Relaxed surfaces of Ir3W2B5 (P-6m2)

Miller indices refer to the conventional cell with roughly a = 2.9 Å, c = 14.4 Å. A slab's termination, or an adsorbate's site, needn't be the most stable one. Unless it was free, the lattice is the bulk crystal's, which may come from another functional.

A (10-10) slab (20 B, 12 Ir and 8 W atoms), relaxed in r2SCAN with the first 20 atoms held:
40
Lattice="2.9533 0 0 0 14.4076 0 0 0 23.2656" pbc="T T F"
Ir 0 5.778 6.223
Ir 0 8.629 6.223
Ir 0 0 6.279
W 0 2.909 6.316
W 0 11.499 6.316
B 1.477 7.204 6.824
B 1.477 1.381 6.88
B 1.477 4.442 6.903
B 1.477 9.966 6.903
B 1.477 13.026 6.88
Ir 1.477 0 8.678
W 1.477 2.908 8.678
Ir 1.477 5.82 8.678
Ir 1.477 8.587 8.678
W 1.477 11.499 8.678
B 0 1.381 9.53
B 0 4.444 9.53
B 0 7.204 9.53
B 0 9.964 9.53
B 0 13.027 9.53
Ir 0 0 11.193
W 0 2.923 11.238
Ir 0 5.823 11.225
Ir 0 8.585 11.225
W 0 11.484 11.238
B 1.477 1.417 12.059
B 1.477 4.457 12.128
B 1.477 7.204 12.102
B 1.477 9.951 12.128
B 1.477 12.991 12.059
Ir 1.477 0 13.72
W 1.477 2.919 13.874
Ir 1.477 5.849 13.861
Ir 1.477 8.558 13.861
W 1.477 11.488 13.874
B 0 1.362 14.395
B 0 13.045 14.395
B 0 4.446 14.456
B 0 9.962 14.456
B 0 7.204 14.589

A (10-10) slab with H added as an adsorbate (60 B, 1 H, 36 Ir and 24 W atoms), relaxed in r2SCAN with the first 60 atoms held:
121
Lattice="8.86 0 0 0 14.4076 0 0 0 23.2656" pbc="T T F"
Ir 0 5.778 6.223
Ir 2.953 5.778 6.223
Ir 5.907 5.778 6.223
Ir 0 8.629 6.223
Ir 2.953 8.629 6.223
Ir 5.907 8.629 6.223
Ir 0 0 6.279
Ir 2.953 0 6.279
Ir 5.907 0 6.279
W 0 2.909 6.316
W 2.953 2.909 6.316
W 5.907 2.909 6.316
W 0 11.499 6.316
W 2.953 11.499 6.316
W 5.907 11.499 6.316
B 1.477 7.204 6.824
B 4.43 7.204 6.824
B 7.383 7.204 6.824
B 1.477 1.381 6.88
B 4.43 1.381 6.88
B 7.383 1.381 6.88
B 1.477 4.442 6.903
B 4.43 4.442 6.903
B 7.383 4.442 6.903
B 1.477 9.966 6.903
B 4.43 9.966 6.903
B 7.383 9.966 6.903
B 1.477 13.026 6.88
B 4.43 13.026 6.88
B 7.383 13.026 6.88
Ir 1.477 0 8.678
Ir 4.43 0 8.678
Ir 7.383 0 8.678
W 1.477 2.908 8.678
W 4.43 2.908 8.678
W 7.383 2.908 8.678
Ir 1.477 5.82 8.678
Ir 4.43 5.82 8.678
Ir 7.383 5.82 8.678
Ir 1.477 8.587 8.678
Ir 4.43 8.587 8.678
Ir 7.383 8.587 8.678
W 1.477 11.499 8.678
W 4.43 11.499 8.678
W 7.383 11.499 8.678
B 0 1.381 9.53
B 2.953 1.381 9.53
B 5.907 1.381 9.53
B 0 4.444 9.53
B 2.953 4.444 9.53
B 5.907 4.444 9.53
B 0 7.204 9.53
B 2.953 7.204 9.53
B 5.907 7.204 9.53
B 0 9.964 9.53
B 2.953 9.964 9.53
B 5.907 9.964 9.53
B 0 13.027 9.53
B 2.953 13.027 9.53
B 5.907 13.027 9.53
Ir 0 0 11.191
Ir 2.956 0 11.195
Ir 5.904 0 11.195
W 0 2.923 11.236
W 2.954 2.925 11.239
W 5.906 2.925 11.239
Ir 0 5.823 11.223
Ir 2.949 5.824 11.223
Ir 5.911 5.824 11.223
Ir 0 8.585 11.223
Ir 2.949 8.584 11.223
Ir 5.911 8.584 11.223
W 0 11.485 11.236
W 2.954 11.483 11.239
W 5.906 11.483 11.239
B 1.478 1.417 12.058
B 4.43 1.42 12.068
B 7.382 1.417 12.058
B 1.475 4.457 12.122
B 4.43 4.459 12.124
B 7.385 4.457 12.122
B 1.467 7.204 12.122
B 4.43 7.204 12.092
B 7.393 7.204 12.122
B 4.43 9.949 12.124
B 1.475 9.951 12.122
B 7.385 9.951 12.122
B 1.478 12.991 12.058
B 4.43 12.987 12.068
B 7.382 12.991 12.058
Ir 1.48 0 13.721
Ir 4.43 0 13.733
Ir 7.38 0 13.721
Ir 4.43 5.86 13.846
Ir 4.43 8.548 13.846
W 1.471 2.913 13.87
W 4.43 2.922 13.872
W 7.389 2.913 13.87
Ir 1.451 5.841 13.862
Ir 7.409 5.841 13.862
Ir 1.451 8.567 13.862
Ir 7.409 8.567 13.862
W 1.471 11.494 13.87
W 4.43 11.486 13.872
W 7.389 11.494 13.87
B 0 1.359 14.399
B 2.952 1.37 14.4
B 5.908 1.37 14.4
B 2.939 4.47 14.412
B 5.921 4.47 14.412
B 2.939 9.937 14.412
B 5.921 9.937 14.412
B 0 13.049 14.399
B 2.952 13.038 14.4
B 5.908 13.038 14.4
B 0 4.461 14.487
B 0 9.946 14.487
B 2.919 7.204 14.591
B 5.941 7.204 14.591
B 0 7.204 14.989
H 0 7.204 16.174

A (10-10) slab (60 B, 36 Ir and 24 W atoms), relaxed in r2SCAN with the first 60 atoms held:
120
Lattice="8.86 0 0 0 14.4076 0 0 0 23.2656" pbc="T T F"
Ir 0 5.778 6.223
Ir 2.953 5.778 6.223
Ir 5.907 5.778 6.223
Ir 0 8.629 6.223
Ir 2.953 8.629 6.223
Ir 5.907 8.629 6.223
Ir 0 0 6.279
Ir 2.953 0 6.279
Ir 5.907 0 6.279
W 0 2.909 6.316
W 2.953 2.909 6.316
W 5.907 2.909 6.316
W 0 11.499 6.316
W 2.953 11.499 6.316
W 5.907 11.499 6.316
B 1.477 7.204 6.824
B 4.43 7.204 6.824
B 7.383 7.204 6.824
B 1.477 1.381 6.88
B 4.43 1.381 6.88
B 7.383 1.381 6.88
B 1.477 4.442 6.903
B 4.43 4.442 6.903
B 7.383 4.442 6.903
B 1.477 9.966 6.903
B 4.43 9.966 6.903
B 7.383 9.966 6.903
B 1.477 13.026 6.88
B 4.43 13.026 6.88
B 7.383 13.026 6.88
Ir 1.477 0 8.678
Ir 4.43 0 8.678
Ir 7.383 0 8.678
W 1.477 2.908 8.678
W 4.43 2.908 8.678
W 7.383 2.908 8.678
Ir 1.477 5.82 8.678
Ir 4.43 5.82 8.678
Ir 7.383 5.82 8.678
Ir 1.477 8.587 8.678
Ir 4.43 8.587 8.678
Ir 7.383 8.587 8.678
W 1.477 11.499 8.678
W 4.43 11.499 8.678
W 7.383 11.499 8.678
B 0 1.381 9.53
B 2.953 1.381 9.53
B 5.907 1.381 9.53
B 0 4.444 9.53
B 2.953 4.444 9.53
B 5.907 4.444 9.53
B 0 7.204 9.53
B 2.953 7.204 9.53
B 5.907 7.204 9.53
B 0 9.964 9.53
B 2.953 9.964 9.53
B 5.907 9.964 9.53
B 0 13.027 9.53
B 2.953 13.027 9.53
B 5.907 13.027 9.53
Ir 0 0 11.197
Ir 2.954 0 11.193
Ir 5.906 0 11.193
W 0 2.925 11.24
W 2.953 2.926 11.239
W 5.907 2.926 11.239
Ir 0 5.823 11.225
Ir 2.953 5.823 11.225
Ir 5.908 5.823 11.225
Ir 0 8.585 11.225
Ir 2.953 8.584 11.225
Ir 5.908 8.584 11.225
W 0 11.483 11.24
W 2.953 11.482 11.239
W 5.907 11.482 11.239
B 1.477 1.418 12.061
B 4.43 1.42 12.06
B 7.383 1.418 12.061
B 1.475 4.456 12.124
B 4.43 4.457 12.122
B 7.385 4.456 12.124
B 1.477 7.204 12.105
B 4.43 7.204 12.102
B 7.383 7.204 12.105
B 1.475 9.952 12.124
B 4.43 9.951 12.122
B 7.385 9.952 12.124
B 1.477 12.99 12.061
B 4.43 12.988 12.06
B 7.383 12.99 12.061
Ir 1.479 0 13.723
Ir 4.43 0 13.72
Ir 7.381 0 13.723
W 1.476 2.917 13.878
W 4.43 2.918 13.876
W 7.384 2.917 13.878
Ir 1.475 5.847 13.861
Ir 4.43 5.849 13.861
Ir 7.385 5.847 13.861
Ir 1.475 8.561 13.861
Ir 4.43 8.559 13.861
Ir 7.385 8.561 13.861
W 1.476 11.491 13.878
W 4.43 11.489 13.876
W 7.384 11.491 13.878
B 0 1.357 14.406
B 2.954 1.36 14.404
B 5.906 1.36 14.404
B 2.954 13.048 14.404
B 5.906 13.048 14.404
B 0 13.051 14.406
B 0 4.444 14.461
B 2.953 4.446 14.459
B 5.907 4.446 14.459
B 0 9.963 14.461
B 2.953 9.961 14.459
B 5.907 9.961 14.459
B 0 7.204 14.591
B 2.952 7.204 14.588
B 5.908 7.204 14.588

A (10-11) slab (20 B, 12 Ir and 8 W atoms), relaxed in r2SCAN with the first 20 atoms held:
40
Lattice="2.9533 0 0 1.4767 14.6329 0 0 0 24.9283" pbc="T T F"
Ir 2.953 8.341 6.262
B 1.477 6.863 6.736
W 2.953 11.238 6.821
B 1.477 9.595 7.141
Ir 2.953 14.144 7.297
B 1.477 12.667 7.585
W 1.477 2.374 7.842
B 2.953 0.773 8.138
Ir 1.477 5.321 8.162
B 2.953 3.822 8.572
Ir 1.477 8.021 8.696
W 1.477 10.874 9.129
B 2.953 6.483 9.225
B 2.953 9.214 9.718
Ir 1.477 13.739 9.656
W 2.953 1.969 10.164
B 2.953 12.23 10.254
B 1.477 0.317 10.736
Ir 2.953 4.836 10.673
Ir 2.953 7.561 11.157
B 1.477 3.35 11.268
W 2.953 10.414 11.657
B 1.477 6.065 11.773
Ir 2.953 13.289 12.128
B 1.477 8.768 12.263
W 1.477 1.516 12.665
B 1.477 11.757 12.747
Ir 1.477 4.399 13.151
B 1.477 14.528 13.234
B 2.953 2.917 13.733
Ir 1.477 7.09 13.72
W 1.477 9.957 14.253
B 2.953 8.326 14.536
B 2.953 5.767 14.591
Ir 1.477 12.834 14.643
B 2.953 11.376 15.043
W 2.953 1.006 15.218
Ir 2.953 3.91 15.528
B 2.953 14.054 15.561
B 1.477 2.564 15.919

A (10-11) slab (20 B, 12 Ir and 8 W atoms), relaxed in r2SCAN with the first 20 atoms held:
40
Lattice="2.9533 0 0 1.4767 14.6329 0 0 0 24.9283" pbc="T T F"
B 1.477 2.579 6.497
B 2.953 14.065 6.836
Ir 2.953 3.922 6.897
W 2.953 1.016 7.187
B 2.953 11.371 7.366
Ir 1.477 12.837 7.75
B 2.953 5.77 7.855
B 2.953 8.328 7.909
W 1.477 9.962 8.176
B 2.953 2.923 8.686
Ir 1.477 7.096 8.728
B 1.477 14.533 9.164
Ir 1.477 4.402 9.278
W 1.477 1.522 9.746
B 1.477 11.783 9.656
B 1.477 8.767 10.192
Ir 2.953 13.292 10.254
B 1.477 6.05 10.674
W 2.953 10.428 10.763
B 1.477 3.332 11.157
Ir 2.953 7.573 11.292
B 1.477 0.317 11.678
Ir 2.953 4.82 11.735
B 2.953 12.229 12.159
W 2.953 1.988 12.28
B 2.953 9.215 12.699
Ir 1.477 13.728 12.715
B 2.953 6.472 13.2
W 1.477 10.872 13.289
Ir 1.477 8.016 13.728
B 2.953 3.813 13.869
B 2.953 0.762 14.248
Ir 1.477 5.318 14.262
W 1.477 2.362 14.595
B 1.477 12.663 14.854
Ir 2.953 14.141 15.095
B 1.477 9.591 15.275
W 2.953 11.235 15.589
B 1.477 6.86 15.685
Ir 2.953 8.339 16.157

A (10-11) slab with H added as an adsorbate (60 B, 1 H, 36 Ir and 24 W atoms), relaxed in r2SCAN with the first 60 atoms held:
121
Lattice="8.86 0 0 1.4767 14.6329 0 0 0 24.9283" pbc="T T F"
B 1.477 2.579 6.497
B 4.43 2.579 6.497
B 7.383 2.579 6.497
B 2.953 14.065 6.836
B 5.907 14.065 6.836
B 8.86 14.065 6.836
Ir 2.953 3.922 6.897
Ir 5.907 3.922 6.897
Ir 8.86 3.922 6.897
W 2.953 1.016 7.187
W 5.907 1.016 7.187
W 8.86 1.016 7.187
B 2.953 11.371 7.366
B 5.907 11.371 7.366
B 8.86 11.371 7.366
Ir 1.477 12.837 7.75
Ir 4.43 12.837 7.75
Ir 7.383 12.837 7.75
B 2.953 5.77 7.855
B 5.907 5.77 7.855
B 8.86 5.77 7.855
B 2.953 8.328 7.909
B 5.907 8.328 7.909
B 8.86 8.328 7.909
W 1.477 9.962 8.176
W 4.43 9.962 8.176
W 7.383 9.962 8.176
B 2.953 2.923 8.686
B 5.907 2.923 8.686
B 8.86 2.923 8.686
Ir 1.477 7.096 8.728
Ir 4.43 7.096 8.728
Ir 7.383 7.096 8.728
B 1.477 14.533 9.164
B 4.43 14.533 9.164
B 7.383 14.533 9.164
Ir 1.477 4.402 9.278
Ir 4.43 4.402 9.278
Ir 7.383 4.402 9.278
W 1.477 1.522 9.746
W 4.43 1.522 9.746
W 7.383 1.522 9.746
B 1.477 11.783 9.656
B 4.43 11.783 9.656
B 7.383 11.783 9.656
B 1.477 8.767 10.192
B 4.43 8.767 10.192
B 7.383 8.767 10.192
Ir 2.953 13.292 10.254
Ir 5.907 13.292 10.254
Ir 8.86 13.292 10.254
B 1.477 6.05 10.674
B 4.43 6.05 10.674
B 7.383 6.05 10.674
W 2.953 10.428 10.763
W 5.907 10.428 10.763
W 8.86 10.428 10.763
B 1.477 3.332 11.157
B 4.43 3.332 11.157
B 7.383 3.332 11.157
Ir 2.954 7.572 11.293
Ir 5.907 7.575 11.294
Ir 8.861 7.575 11.293
B 1.478 0.321 11.684
B 4.43 0.321 11.684
B 7.383 0.322 11.677
Ir 2.953 4.816 11.731
Ir 5.901 4.82 11.735
Ir 8.866 4.82 11.735
B 2.948 12.23 12.157
B 5.913 12.229 12.157
B 8.86 12.236 12.161
W 2.954 1.99 12.309
W 5.905 1.986 12.276
W 8.863 1.986 12.276
B 2.955 9.221 12.7
B 5.906 9.22 12.701
B 8.863 9.217 12.702
Ir 1.479 13.732 12.718
Ir 4.43 13.727 12.715
Ir 7.382 13.731 12.718
B 2.955 6.483 13.205
B 5.904 6.474 13.206
B 8.863 6.474 13.206
W 1.478 10.876 13.289
W 4.431 10.877 13.285
W 7.384 10.874 13.288
B 2.953 3.831 13.731
Ir 1.48 8.025 13.73
Ir 4.43 8.028 13.731
Ir 7.384 8.014 13.725
B 5.86 3.81 13.858
B 8.908 3.81 13.858
B 2.955 0.726 14.186
B 5.869 0.792 14.286
B 8.9 0.791 14.286
Ir 1.486 5.333 14.262
Ir 4.422 5.332 14.262
Ir 7.384 5.302 14.25
W 7.384 2.365 14.519
W 1.513 2.382 14.711
W 4.394 2.383 14.71
B 1.468 12.676 14.808
B 4.432 12.658 14.849
B 7.393 12.674 14.81
Ir 2.963 14.132 15.099
Ir 5.9 14.132 15.099
Ir 8.86 14.17 15.082
B 1.475 9.595 15.28
B 4.432 9.605 15.288
B 7.388 9.596 15.277
W 2.946 11.25 15.584
W 5.915 11.247 15.586
W 8.861 11.246 15.589
B 1.486 6.869 15.692
B 4.426 6.873 15.687
B 7.382 6.863 15.669
H 2.954 2.546 15.906
Ir 5.91 8.343 16.159
Ir 8.86 8.342 16.158
Ir 2.954 8.351 16.169

A (10-11) slab with H added as an adsorbate (60 B, 1 H, 36 Ir and 24 W atoms), relaxed in r2SCAN with the first 60 atoms held:
121
Lattice="8.86 0 0 1.4767 14.6329 0 0 0 24.9283" pbc="T T F"
B 1.477 2.579 6.497
B 4.43 2.579 6.497
B 7.383 2.579 6.497
B 2.953 14.065 6.836
B 5.907 14.065 6.836
B 8.86 14.065 6.836
Ir 2.953 3.922 6.897
Ir 5.907 3.922 6.897
Ir 8.86 3.922 6.897
W 2.953 1.016 7.187
W 5.907 1.016 7.187
W 8.86 1.016 7.187
B 2.953 11.371 7.366
B 5.907 11.371 7.366
B 8.86 11.371 7.366
Ir 1.477 12.837 7.75
Ir 4.43 12.837 7.75
Ir 7.383 12.837 7.75
B 2.953 5.77 7.855
B 5.907 5.77 7.855
B 8.86 5.77 7.855
B 2.953 8.328 7.909
B 5.907 8.328 7.909
B 8.86 8.328 7.909
W 1.477 9.962 8.176
W 4.43 9.962 8.176
W 7.383 9.962 8.176
B 2.953 2.923 8.686
B 5.907 2.923 8.686
B 8.86 2.923 8.686
Ir 1.477 7.096 8.728
Ir 4.43 7.096 8.728
Ir 7.383 7.096 8.728
B 1.477 14.533 9.164
B 4.43 14.533 9.164
B 7.383 14.533 9.164
Ir 1.477 4.402 9.278
Ir 4.43 4.402 9.278
Ir 7.383 4.402 9.278
W 1.477 1.522 9.746
W 4.43 1.522 9.746
W 7.383 1.522 9.746
B 1.477 11.783 9.656
B 4.43 11.783 9.656
B 7.383 11.783 9.656
B 1.477 8.767 10.192
B 4.43 8.767 10.192
B 7.383 8.767 10.192
Ir 2.953 13.292 10.254
Ir 5.907 13.292 10.254
Ir 8.86 13.292 10.254
B 1.477 6.05 10.674
B 4.43 6.05 10.674
B 7.383 6.05 10.674
W 2.953 10.428 10.763
W 5.907 10.428 10.763
W 8.86 10.428 10.763
B 1.477 3.332 11.157
B 4.43 3.332 11.157
B 7.383 3.332 11.157
Ir 2.954 7.575 11.296
Ir 5.903 7.575 11.294
Ir 8.865 7.575 11.294
B 1.477 0.317 11.678
B 4.429 0.316 11.679
B 7.385 0.316 11.679
Ir 2.954 4.822 11.735
Ir 5.907 4.823 11.733
Ir 8.86 4.823 11.733
B 2.954 12.227 12.163
B 5.906 12.227 12.165
B 8.862 12.227 12.165
W 2.953 1.988 12.279
W 5.907 1.988 12.278
W 8.861 1.989 12.278
B 2.954 9.221 12.708
B 5.903 9.223 12.705
B 8.865 9.223 12.705
Ir 1.479 13.729 12.713
Ir 4.429 13.729 12.713
Ir 7.383 13.727 12.71
B 2.954 6.477 13.201
B 5.908 6.47 13.202
B 8.86 6.469 13.202
W 1.481 10.878 13.296
W 4.428 10.878 13.296
W 7.384 10.869 13.29
Ir 1.482 8.02 13.739
Ir 4.427 8.02 13.738
Ir 7.384 8.015 13.727
B 2.954 3.808 13.85
B 5.905 3.808 13.851
B 8.862 3.809 13.854
B 2.954 0.763 14.241
B 5.906 0.762 14.239
B 8.862 0.764 14.243
Ir 1.477 5.315 14.258
Ir 4.432 5.315 14.257
Ir 7.384 5.314 14.259
W 1.478 2.364 14.596
W 4.429 2.364 14.597
W 7.384 2.364 14.592
B 1.481 12.668 14.866
B 4.427 12.668 14.866
B 7.384 12.666 14.868
Ir 2.955 14.148 15.098
Ir 5.907 14.144 15.089
Ir 8.861 14.145 15.087
B 1.477 9.584 15.299
B 4.432 9.583 15.298
B 7.385 9.595 15.296
W 2.955 11.239 15.59
W 5.907 11.241 15.581
W 8.861 11.241 15.581
B 1.464 6.856 15.678
B 4.445 6.855 15.678
B 7.385 6.855 15.681
Ir 2.955 8.3 16.213
Ir 5.917 8.338 16.167
Ir 8.853 8.338 16.167
H 2.955 8.308 17.802
